Relaxed structures from a DFT study of Sc substituting for Al at the asymmetric 35.4° grain boundary (1 -4 1)/(-11 -4 5) (Σ27) in L12 Al3Sc

They can include metastable forms and reference structures, such as a clean host or a free molecule. Learned potentials proposed many of the starting structures, and made any amorphous part.

A form of the boundary (Al287Sc101), relaxed in r2SCAN:
388
Lattice="13.5538 0 0.0083 -6.1608 15.6828 -0.0029 1.0171 -4.2918 32.0959" pbc="T T T"
Al -3.08 7.841 0
Sc -1.832 10.459 0.007
Al -0.604 13.075 0.013
Al -0.619 1.881 0.457
Al 0.61 4.496 0.457
Al 1.851 7.097 0.484
Al 3.095 9.731 0.493
Al 4.329 12.345 0.501
Al 5.551 14.957 0.493
Al 4.306 1.159 0.929
Sc 5.541 3.772 0.921
Al 6.772 6.393 0.915
Sc 8.016 9.002 0.968
Al -4.31 11.619 0.976
Sc -3.07 14.235 0.979
Al 10.458 3.042 1.417
Al -1.847 5.67 1.43
Al 9.231 0.445 1.455
Al -0.612 8.268 1.478
Al 0.628 10.894 1.488
Al 1.854 13.522 1.477
Sc 1.826 2.318 1.911
Al 3.074 4.926 1.936
Sc 4.313 7.55 1.927
Al 5.557 10.166 1.946
Al -5.552 15.397 1.948
Sc 6.772 12.791 1.979
Al 6.777 1.609 2.421
Al 7.986 4.2 2.411
Al 9.261 6.826 2.383
Al -3.042 9.453 2.411
Al -1.821 12.047 2.431
Al -0.606 14.702 2.44
Sc 11.684 0.866 2.876
Al -0.65 3.488 2.854
Sc 0.593 6.093 2.884
Al 1.861 8.702 2.893
Sc 3.104 11.351 2.91
Al 4.31 13.953 2.953
Al 4.33 2.694 3.296
Al 5.603 5.387 3.293
Al 3.062 0.166 3.357
Al 6.791 7.989 3.353
Al 8.02 10.625 3.392
Al -4.317 13.23 3.382
Sc 10.456 4.649 3.78
Al 9.21 2.038 3.867
Sc -0.575 9.829 3.924
Al 0.641 12.535 3.94
Sc 1.852 15.124 3.883
Al -1.811 7.248 3.992
Al 1.712 3.923 4.281
Al 4.341 9.129 4.339
Al 0.527 1.328 4.366
Al 3.022 6.599 4.371
Al 5.527 11.779 4.417
Al 6.735 14.412 4.412
Sc 9.288 8.435 4.719
Al 8.057 5.821 4.823
Sc -1.886 13.677 4.768
Al 5.566 0.578 4.886
Sc 6.702 3.257 4.938
Al -3.001 11.034 4.866
Al 11.678 2.504 5.224
Al 1.937 10.323 5.179
Al 4.19 4.405 5.313
Al 10.492 -0.106 5.374
Al -0.685 5.139 5.394
Al 3.034 13.012 5.423
Al 0.675 7.59 5.494
Al 1.755 -0.759 5.743
Sc 2.976 1.875 5.666
Sc 5.571 6.903 5.724
Al 6.782 9.518 5.777
Sc 8.043 12.301 5.783
Al 9.197 3.647 6.199
Al -0.531 11.554 6.166
Al 8.049 1.031 6.256
Al 10.44 6.152 6.311
Sc 2.049 5.175 6.824
Sc 4.24 10.598 6.817
Al 5.488 13.308 6.799
Al 4.034 -0.322 6.94
Al 0.114 3.113 6.877
Al 3.204 7.911 6.894
Sc 12.97 0.294 7
Sc -1.662 8.661 6.952
Al 9.28 10.166 7.008
Al 8.272 7.563 7.153
Sc 0.314 14.317 7.273
Al 10.538 1.79 7.523
Al 7.129 5.186 7.498
Al 1.195 9.711 7.517
Al -2.796 12.744 7.463
Al 4.785 3.743 7.736
Al 2.146 12.296 7.875
Sc 9.495 -0.814 8.026
Al 6.852 10.921 8.032
Al 2.2 2.378 8.231
Sc -1.224 5.653 8.435
Al 1.071 7.23 8.425
Sc 7.447 2.579 8.632
Al 9.9 4.173 8.697
Sc 5.858 8.012 8.652
Al -0.345 11.817 8.733
Al 4.862 1.158 8.905
Al 7.379 13.572 8.948
Sc 2.231 -0.391 9.027
Al -2.616 10.437 9.038
Al 3.654 6.064 9.147
Al 8.541 9.112 9.287
Al -1.258 2.906 9.449
Al 1.154 4.556 9.485
Sc 4.792 12.32 9.532
Al 2.493 10.585 9.758
Al 7.247 -0.03 9.851
Al 9.764 1.489 9.92
Al -2.554 7.836 9.922
Al -1.362 14.143 9.921
Sc 8.515 6.35 10.027
Sc -0.113 9.27 9.956
Al 6.051 4.882 10.074
Al -3.795 12.625 10.176
Sc 3.596 3.351 10.418
Sc 12.229 0.197 10.58
Al 1.099 1.785 10.586
Al 7.318 11.197 10.585
Al 2.415 8.104 10.728
Al 4.818 9.684 10.724
Al 9.769 -1.206 10.946
Sc 1.158 12.984 10.901
Al 10.997 5.18 11.015
Al -0.118 6.654 10.953
Al 8.523 3.672 11.148
Al 6.082 2.169 11.28
Al -1.324 11.504 11.299
Al 3.616 0.64 11.441
Al 1.13 -0.866 11.647
Al 7.254 8.508 11.564
Sc -3.775 10.034 11.581
Sc 4.839 6.985 11.691
Al 2.368 5.514 11.858
Al 6.05 13.346 11.881
Sc -0.099 4.012 12.008
Al 11.011 2.486 12.118
Al 3.582 11.838 12.076
Al 1.139 10.343 12.257
Al 6.056 -0.516 12.402
Sc 8.493 1.007 12.355
Al -1.341 8.813 12.421
Al 9.745 7.328 12.518
Al 7.293 5.838 12.622
Sc -2.555 13.687 12.632
Al 4.83 4.347 12.794
Al -5.009 12.207 12.893
Al 2.36 2.827 12.96
Al -0.126 1.319 13.093
Sc 6.065 10.71 13.088
Al 3.598 9.174 13.192
Al 10.99 -0.166 13.267
Al 8.506 -1.672 13.444
Sc 1.131 7.671 13.354
Al -1.335 6.168 13.497
Sc 9.757 4.666 13.597
Al -0.079 12.542 13.62
Al 7.292 3.184 13.756
Sc 4.837 1.675 13.889
Al -2.542 11.048 13.867
Al 8.517 9.524 14.027
Al 2.363 0.182 14.061
Al 6.061 8.018 14.13
Sc 13.456 -1.324 14.254
Al 3.601 6.524 14.289
Al 1.141 5.015 14.444
Al 4.822 12.871 14.458
Al -1.326 3.522 14.574
Sc 2.369 11.36 14.644
Al 9.761 2.011 14.719
Al -0.09 9.863 14.807
Al 7.286 0.507 14.885
Al 4.833 -0.983 15.046
Sc -2.566 8.366 14.958
Al 8.524 6.851 15.079
Sc 6.062 5.356 15.223
Al -3.786 13.208 15.256
Al 3.599 3.859 15.384
Sc 1.135 2.355 15.534
Al 7.295 11.71 15.456
Al 4.821 10.192 15.615
Al 12.22 0.845 15.682
Al 2.37 8.694 15.767
Sc 9.744 -0.653 15.858
Al -0.101 7.192 15.917
Al 7.295 -2.145 16.048
Al -2.562 5.696 16.048
Al 8.53 4.201 16.179
Sc -1.314 12.046 16.238
Al 6.059 2.699 16.328
Al -3.79 10.547 16.413
Al 3.609 1.2 16.48
Al 1.135 -0.318 16.64
Sc 7.295 9.038 16.561
Al 4.83 7.534 16.711
Al 12.216 -1.815 16.84
Sc 2.367 6.037 16.873
Al -0.094 4.542 17.016
Al 3.597 12.376 17.05
Sc 10.996 3.027 17.137
Al 1.143 10.885 17.21
Al 8.52 1.529 17.289
Al -1.332 9.381 17.377
Sc 6.061 0.033 17.451
Al 9.756 7.871 17.521
Al 3.607 -1.479 17.638
Al 7.289 6.378 17.651
Al 4.829 4.868 17.807
Sc -5.026 12.717 17.842
Al 2.369 3.374 17.965
Al 6.067 11.211 18.035
Al -0.087 1.869 18.068
Al 10.972 0.345 18.228
Sc 3.593 9.718 18.206
Al 1.138 8.209 18.34
Al 8.509 -1.149 18.475
Sc -1.327 6.726 18.498
Al 9.765 5.225 18.598
Sc 7.299 3.722 18.741
Al -0.076 13.064 18.651
Al -2.56 11.559 18.829
Al 4.832 2.219 18.903
Sc 2.365 0.683 19.007
Al 8.556 10.073 19.002
Al 6.07 8.566 19.136
Al 13.439 -0.814 19.203
Al 3.6 7.046 19.301
Sc 10.985 -2.294 19.464
Al 1.137 5.555 19.473
Al -1.315 4.065 19.578
Al 9.771 2.58 19.674
Sc -0.063 10.386 19.741
Al 2.374 11.909 19.694
Al 7.291 1.049 19.838
Al 4.848 -0.445 20.02
Al -2.581 8.907 19.978
Sc 8.529 7.381 20.087
Al 2.38 -1.954 20.214
Al 6.062 5.879 20.238
Sc 3.591 4.407 20.404
Al 7.3 12.259 20.448
Sc 12.205 1.358 20.515
Al 1.175 2.885 20.532
Al 4.814 10.752 20.655
Al 9.754 -0.111 20.796
Al 2.347 9.224 20.815
Al -0.093 7.72 20.947
Al 8.547 4.739 21.142
Al -2.567 6.213 21.081
Al -1.339 12.599 21.149
Sc 7.272 -1.592 21.195
Al 3.611 1.708 21.371
Al 6.014 3.289 21.367
Al 1.112 0.196 21.511
Al 7.331 9.608 21.51
Sc -3.799 11.196 21.516
Sc 4.834 8.042 21.678
Al 12.225 -1.233 21.92
Al 2.379 6.511 22.021
Sc 8.543 2.123 22.139
Sc -0.086 5.043 22.068
Al 9.792 -2.75 22.174
Al 10.984 3.557 22.173
Al -1.335 9.904 22.176
Al 1.183 11.423 22.245
Al 5.937 0.807 22.337
Sc 3.638 -0.927 22.563
Al 7.276 6.836 22.611
Al 9.688 8.487 22.646
Al -0.111 2.281 22.809
Al 4.775 5.329 22.949
Al 1.051 -2.18 23.148
Al 11.046 0.956 23.058
Sc 6.198 11.784 23.068
Al 3.568 10.235 23.191
Al 8.775 -0.424 23.362
Sc 2.572 3.381 23.443
Al -1.47 7.219 23.399
Sc 0.983 8.814 23.463
Al 7.359 4.163 23.67
Sc 9.654 5.739 23.66
Al 6.23 9.014 23.864
Al 1.578 0.472 24.064
Sc -1.065 12.207 24.07
Al 6.283 -0.903 24.221
Al 3.644 7.649 24.36
Al 11.226 -1.351 24.632
Al 7.235 1.682 24.579
Al 1.301 6.206 24.598
Al -2.108 9.602 24.573
Sc 8.116 -2.924 24.823
Al 0.158 3.83 24.942
Al -0.85 1.227 25.088
Sc 10.092 2.732 25.143
Sc -4.54 11.099 25.095
Al 5.226 3.482 25.201
Al 8.316 8.28 25.218
Al 4.396 11.715 25.156
Al 2.941 -1.915 25.296
Sc 4.19 0.794 25.278
Sc 6.381 6.218 25.271
Al -2.01 5.24 25.784
Al 0.38 10.361 25.84
Al 8.961 -0.161 25.929
Al -0.767 7.746 25.896
Sc 0.387 -0.908 26.312
Al 1.648 1.875 26.318
Sc 2.859 4.49 26.371
Sc 5.454 9.518 26.429
Al 6.675 12.151 26.352
Al 7.755 3.803 26.602
Al 5.396 -1.619 26.673
Al 9.114 6.254 26.702
Al -2.062 11.499 26.722
Al 4.24 6.988 26.782
Al 6.493 1.07 26.917
Al -3.248 8.889 26.871
Al 11.431 0.359 27.23
Sc 1.728 8.136 27.158
Al 2.864 10.815 27.21
Sc 10.316 -2.285 27.328
Al 0.373 5.572 27.273
Sc -0.858 2.958 27.377
Al 1.695 -3.02 27.683
Al 2.903 -0.386 27.679
Al 5.408 4.794 27.724
Al 7.903 10.065 27.729
Al 4.089 2.264 27.757
Al 6.718 7.47 27.814
Al 10.24 4.145 28.103
Sc 6.578 -3.731 28.213
Al 7.789 -1.142 28.156
Sc 9.005 1.564 28.171
Al -0.78 9.355 28.228
Sc -2.026 6.743 28.315
Al 12.747 -1.837 28.713
Al 0.41 0.768 28.704
Al 1.639 3.403 28.742
Al 5.368 11.227 28.738
Al 2.827 6.005 28.802
Al 4.1 8.699 28.8
Al 4.12 -2.56 29.143
Sc 5.325 0.042 29.186
Al 6.569 2.691 29.202
Sc 7.837 5.3 29.211
Al 9.08 7.905 29.241
Sc -3.254 10.527 29.22
Al 9.036 -3.31 29.655
Al 10.251 -0.654 29.665
Al 11.472 1.94 29.684
Al -0.831 4.567 29.713
Al 0.444 7.193 29.684
Al 1.652 9.784 29.674
Al 13.982 -4.004 30.148
Sc 1.658 -1.398 30.117
Al 2.873 1.226 30.15
Sc 4.117 3.843 30.168
Al 5.356 6.467 30.16
Sc 6.604 9.074 30.185
Al 6.575 -2.129 30.618
Al 7.802 0.498 30.608
Al 9.042 3.124 30.617
Al -0.802 10.948 30.64
Al 10.277 5.723 30.666
Al -2.028 8.351 30.678
Sc 11.499 -2.842 31.116
Al 12.74 -0.226 31.12
Sc 0.414 2.391 31.127
Al 1.657 5 31.18
Sc 2.889 7.621 31.174
Al 4.124 10.234 31.167
Al 2.879 -3.564 31.603
Al 4.101 -0.952 31.595
Al 5.335 1.661 31.603
Al 6.579 4.296 31.612
Al 7.819 6.897 31.639
Al 9.049 9.512 31.639
Sc 7.794 -4.292 32.096
Al 9.034 -1.682 32.083
Sc 10.262 0.934 32.088

A form of the boundary (Al287Sc101), relaxed in r2SCAN:
388
Lattice="13.5538 0 -0.0094 -6.1608 15.6828 0.0028 0.9902 -4.2124 32.1551" pbc="T T T"
Sc 6.777 0 0
Al -3.08 7.841 0
Sc -1.841 10.452 0.012
Al -0.612 13.061 0.023
Al -0.618 1.886 0.459
Al 0.613 4.497 0.462
Al 1.85 7.101 0.488
Al 3.089 9.729 0.5
Al 4.331 12.341 0.503
Al 5.552 14.958 0.495
Al 4.301 1.155 0.925
Sc 5.544 3.779 0.916
Al 6.774 6.399 0.918
Sc 8.012 9.004 0.971
Al -4.316 11.615 0.98
Sc -3.08 14.227 0.985
Al 9.244 0.443 1.444
Al 10.472 3.048 1.415
Al -1.84 5.675 1.434
Al -0.61 8.27 1.489
Al 0.621 10.893 1.496
Al 1.865 13.516 1.467
Sc 1.818 2.316 1.91
Al 3.071 4.926 1.935
Sc 4.31 7.553 1.934
Al -5.558 15.393 1.95
Al 5.553 10.167 1.955
Sc 6.773 12.789 1.98
Al 6.793 1.608 2.38
Al 8.001 4.212 2.389
Al 9.262 6.833 2.387
Al -3.045 9.451 2.421
Al -1.841 12.039 2.442
Al -0.602 14.64 2.393
Sc 11.687 0.873 2.885
Al -0.635 3.485 2.878
Sc 0.599 6.09 2.902
Al 1.859 8.7 2.917
Sc 3.101 11.353 2.919
Al 4.322 13.954 2.945
Al 4.308 2.706 3.261
Al 5.584 5.39 3.296
Al 3.041 0.146 3.355
Al 6.783 7.991 3.37
Al 8.009 10.627 3.405
Al -4.327 13.229 3.4
Sc 10.468 4.653 3.781
Al 9.227 2.039 3.854
Sc -0.583 9.845 3.948
Al 0.626 12.535 3.918
Sc 1.869 15.114 3.857
Al -1.81 7.256 4
Al 1.734 3.899 4.316
Al 0.553 1.315 4.386
Al 3.03 6.581 4.385
Al 4.333 9.13 4.366
Al 5.521 11.791 4.431
Al 6.766 14.429 4.432
Al 5.532 0.527 4.621
Sc 9.281 8.447 4.732
Sc 6.751 3.26 4.821
Al 8.064 5.837 4.823
Sc -1.911 13.694 4.793
Al -3.019 11.046 4.881
Al 1.926 10.337 5.193
Al 11.701 2.514 5.256
Al 10.509 -0.112 5.382
Al 4.205 4.341 5.354
Al -0.673 5.14 5.406
Al 3.061 13.019 5.399
Al 0.664 7.606 5.514
Sc 3.043 1.749 5.679
Sc 5.557 6.864 5.754
Al 6.753 9.519 5.806
Sc 8.026 12.305 5.802
Al -4.341 14.894 5.811
Al 8.069 1.035 6.245
Al 9.222 3.663 6.189
Al -0.544 11.634 6.199
Al 10.444 6.167 6.306
Al 5.597 1.714 6.825
Sc 2.068 5.222 6.84
Sc 4.2 10.66 6.844
Al 5.483 13.354 6.819
Al 0.146 3.139 6.923
Al 3.186 7.96 6.898
Sc 13.01 0.32 7.02
Sc -1.7 8.698 6.97
Al 9.256 10.188 7.027
Al 8.275 7.582 7.176
Sc -0.09 14.511 7.416
Al 10.514 1.791 7.548
Al 7.186 5.208 7.534
Al 1.136 9.761 7.524
Al -2.845 12.758 7.461
Al 1.973 12.378 7.803
Al 4.743 4.006 7.86
Sc 9.418 -0.807 8.018
Al 6.815 10.936 8.056
Al 2.296 2.415 8.227
Al 1.041 7.273 8.441
Sc -1.25 5.684 8.453
Sc 7.407 2.596 8.702
Al 9.868 4.206 8.704
Sc 5.842 8.006 8.667
Al -0.43 11.879 8.791
Sc 2.309 -0.395 8.922
Al 7.39 13.612 8.969
Al 4.775 1.112 9.115
Al -2.66 10.46 9.065
Al 3.563 6.156 9.243
Al 8.506 9.14 9.311
Al -1.287 2.937 9.465
Al 1.125 4.563 9.48
Sc 4.76 12.39 9.534
Al 2.444 10.671 9.74
Al 7.233 -0.017 9.929
Al -2.586 7.868 9.944
Al 9.726 1.501 9.951
Sc -0.153 9.314 9.979
Al -1.405 14.175 10.041
Al 6.029 4.937 10.146
Sc 8.496 6.387 10.073
Al -3.819 12.656 10.2
Al 1.075 1.799 10.548
Sc 3.56 3.406 10.492
Sc 12.198 0.228 10.588
Al 7.29 11.242 10.604
Al 4.784 9.738 10.707
Al 2.37 8.182 10.762
Al 9.721 -1.162 10.965
Al 10.968 5.206 11.033
Al -0.147 6.691 10.971
Sc 1.113 13.01 10.96
Al 8.493 3.706 11.19
Al 6.045 2.207 11.338
Al -1.365 11.524 11.354
Al 3.527 0.674 11.532
Al 1.106 -0.841 11.628
Al 7.22 8.551 11.588
Sc -3.815 10.063 11.611
Sc 4.801 7.042 11.722
Al 2.329 5.561 11.888
Al 6.019 13.386 11.899
Sc -0.125 4.042 12.019
Al 10.984 2.519 12.138
Al 3.548 11.879 12.087
Al 1.108 10.378 12.281
Sc 8.462 1.049 12.404
Al -1.377 8.844 12.448
Al 6.015 -0.476 12.454
Al 9.713 7.363 12.548
Al 7.26 5.883 12.663
Sc -2.596 13.716 12.683
Al 4.798 4.395 12.838
Al -5.048 12.245 12.912
Al 2.319 2.865 12.994
Al -0.145 1.35 13.098
Sc 6.03 10.75 13.103
Al 3.563 9.22 13.209
Al 10.962 -0.127 13.289
Sc 1.095 7.709 13.381
Al 8.474 -1.635 13.479
Al -1.368 6.201 13.522
Sc 9.726 4.703 13.626
Al -0.116 12.577 13.662
Al 7.26 3.225 13.802
Sc 4.8 1.719 13.939
Al -2.586 11.078 13.905
Al 2.325 0.215 14.097
Al 8.478 9.559 14.056
Al 6.025 8.06 14.159
Sc 13.424 -1.286 14.274
Al 3.564 6.565 14.316
Al 1.099 5.052 14.474
Al 4.789 12.91 14.479
Al -1.358 3.555 14.596
Sc 2.336 11.396 14.667
Al 9.732 2.051 14.753
Al -0.127 9.899 14.833
Al 7.253 0.547 14.925
Sc -2.604 8.399 14.987
Al 4.799 -0.947 15.085
Al 8.489 6.889 15.113
Sc 6.028 5.395 15.258
Al -3.824 13.244 15.292
Al 3.563 3.897 15.419
Al 7.263 11.749 15.48
Sc 1.101 2.39 15.559
Al 4.79 10.233 15.636
Al 12.189 0.885 15.705
Al 2.338 8.729 15.787
Sc 9.714 -0.614 15.884
Al -0.137 7.228 15.943
Al 7.261 -2.108 16.078
Al 10.957 5.734 16.068
Al 8.498 4.24 16.213
Sc -1.353 12.081 16.272
Al 6.022 2.739 16.369
Al 3.571 1.234 16.519
Al -3.828 10.583 16.451
Sc 7.26 9.078 16.596
Al 1.098 -0.281 16.676
Al 4.798 7.57 16.737
Al 12.185 -1.777 16.864
Sc 2.333 6.073 16.897
Al -0.128 4.578 17.042
Al 3.562 12.415 17.07
Sc 10.965 3.068 17.169
Al 1.108 10.92 17.231
Al 8.488 1.569 17.323
Al -1.371 9.416 17.402
Sc 6.025 0.071 17.488
Al 9.719 7.912 17.56
Al 3.572 -1.443 17.676
Al 7.262 6.415 17.682
Al 4.796 4.903 17.839
Sc -5.064 12.754 17.882
Al 2.336 3.407 17.997
Al -0.117 1.909 18.099
Al 6.036 11.253 18.059
Sc 3.561 9.749 18.217
Al 10.947 0.389 18.251
Al 1.1 8.242 18.354
Al 8.477 -1.11 18.493
Sc -1.365 6.764 18.529
Al 9.729 5.266 18.634
Al -0.114 13.103 18.676
Sc 7.266 3.758 18.775
Al 4.798 2.248 18.946
Al -2.601 11.594 18.866
Sc 2.331 0.718 19.053
Al 8.506 10.117 19.058
Al 13.409 -0.777 19.243
Al 6.042 8.603 19.161
Al 3.563 7.072 19.318
Sc 10.957 -2.248 19.472
Al 1.101 5.584 19.493
Al -1.352 4.104 19.607
Al 9.738 2.624 19.707
Al 2.346 11.944 19.701
Sc -0.102 10.419 19.751
Al 7.253 1.089 19.875
Al -2.623 8.949 20.018
Al 4.813 -0.412 20.069
Sc 8.486 7.425 20.137
Al 2.342 -1.919 20.256
Al 6.032 5.906 20.268
Sc 3.56 4.425 20.433
Sc 12.176 1.405 20.544
Al 7.255 12.309 20.528
Al 1.141 2.916 20.568
Al 4.834 10.793 20.624
Al 9.726 -0.056 20.801
Al 2.315 9.261 20.817
Al -0.132 7.762 20.966
Al -2.607 6.261 21.122
Sc 7.248 -1.543 21.196
Al 8.508 4.776 21.184
Al -1.36 12.63 21.19
Al 3.577 1.729 21.448
Al 5.991 3.286 21.394
Al 1.071 0.226 21.552
Al 7.286 9.669 21.608
Sc -3.837 11.239 21.567
Sc 4.801 8.061 21.664
Al 12.18 -1.189 21.955
Al 2.332 6.53 22.009
Al 9.766 -2.708 22.114
Sc -0.135 5.081 22.083
Sc 8.514 2.154 22.176
Al 10.947 3.599 22.212
Al -1.366 9.966 22.205
Al 1.128 11.485 22.226
Al 5.917 0.796 22.416
Sc 3.601 -0.923 22.621
Al 7.236 6.904 22.675
Al 9.647 8.531 22.69
Al -0.145 2.327 22.845
Al 4.798 5.311 22.913
Al 3.586 10.355 23.041
Al 11.021 1.007 23.09
Al 0.971 -2.145 23.186
Sc 6.052 11.862 23.233
Al 8.791 -0.411 23.364
Sc 2.519 3.462 23.488
Al -1.507 7.261 23.451
Sc 0.953 8.871 23.453
Al 7.32 4.194 23.714
Sc 9.611 5.784 23.703
Al 6.065 9.053 23.929
Al 1.546 0.531 24.1
Sc -1.058 12.274 24.138
Al 3.618 7.462 24.296
Al 6.388 -0.911 24.353
Al 7.225 1.707 24.631
Al 1.175 6.259 24.621
Al -2.154 9.676 24.608
Sc 8.451 -3.044 24.739
Al 11.206 -1.291 24.695
Al 0.086 3.885 24.98
Al -0.895 1.279 25.129
Sc -4.649 11.148 25.136
Sc 10.06 2.769 25.185
Al 8.215 8.328 25.232
Al 2.878 -1.886 25.336
Sc 4.161 0.807 25.311
Al 5.175 3.508 25.257
Sc 6.293 6.246 25.316
Al 2.764 9.753 25.33
Al -2.083 5.3 25.849
Al 0.292 10.432 25.911
Al 8.905 -0.166 25.956
Al -0.861 7.804 25.966
Al 12.702 -3.426 26.345
Al 1.608 1.949 26.349
Sc 0.335 -0.838 26.354
Sc 2.804 4.604 26.402
Sc 5.318 9.719 26.476
Al 7.697 3.861 26.641
Al 9.034 6.328 26.749
Al 5.3 -1.552 26.756
Al 4.156 7.127 26.801
Al -2.148 11.579 26.773
Al -3.34 8.953 26.899
Al 6.435 1.131 26.962
Al 11.38 0.421 27.274
Al 0.297 5.63 27.332
Sc 1.61 8.208 27.335
Sc 10.272 -2.226 27.362
Sc -0.92 3.02 27.424
Al 2.829 10.941 27.534
Al 1.595 -2.961 27.723
Al 2.84 -0.323 27.724
Al 4.028 2.337 27.789
Al 5.331 4.886 27.771
Al 6.627 7.569 27.84
Al 7.808 10.153 27.769
Al 7.735 -1.068 28.237
Sc 8.944 1.622 28.207
Al 10.171 4.211 28.155
Sc 6.492 -3.646 28.299
Al -0.866 9.428 28.301
Sc -2.107 6.814 28.375
Al 12.688 -1.761 28.755
Al 0.352 0.841 28.75
Al 1.578 3.476 28.786
Al 5.32 11.321 28.8
Al 2.777 6.077 28.859
Al 4.053 8.762 28.894
Al 4.039 -2.487 29.21
Sc 5.26 0.114 29.237
Al 6.502 2.768 29.239
Sc 7.762 5.377 29.254
Al 8.996 7.982 29.277
Sc -3.326 10.595 29.27
Al 10.202 -0.572 29.713
Al 11.406 2.016 29.734
Al 8.962 -3.172 29.763
Al -0.901 4.634 29.768
Al 0.36 7.255 29.766
Al 1.568 9.86 29.775
Al 13.919 -3.926 30.206
Sc 1.588 -1.321 30.176
Al 2.808 1.3 30.201
Sc 4.051 3.915 30.221
Al 5.29 6.541 30.221
Sc 6.543 9.151 30.245
Al 6.496 -2.049 30.688
Al 7.74 0.574 30.659
Al 8.971 3.197 30.667
Al 10.2 5.793 30.722
Al -2.111 8.42 30.741
Al -0.883 11.024 30.712
Sc 11.441 -2.759 31.17
Al 12.677 -0.147 31.176
Sc 0.349 2.464 31.184
Al 1.586 5.068 31.238
Sc 2.816 7.688 31.239
Al 4.06 10.313 31.23
Al 2.809 -3.491 31.661
Al 4.03 -0.874 31.652
Al 5.272 1.739 31.656
Al 6.511 4.366 31.668
Al 7.748 6.97 31.693
Al 8.979 9.581 31.696
Al 8.973 -1.594 32.133
Sc 10.202 1.016 32.143
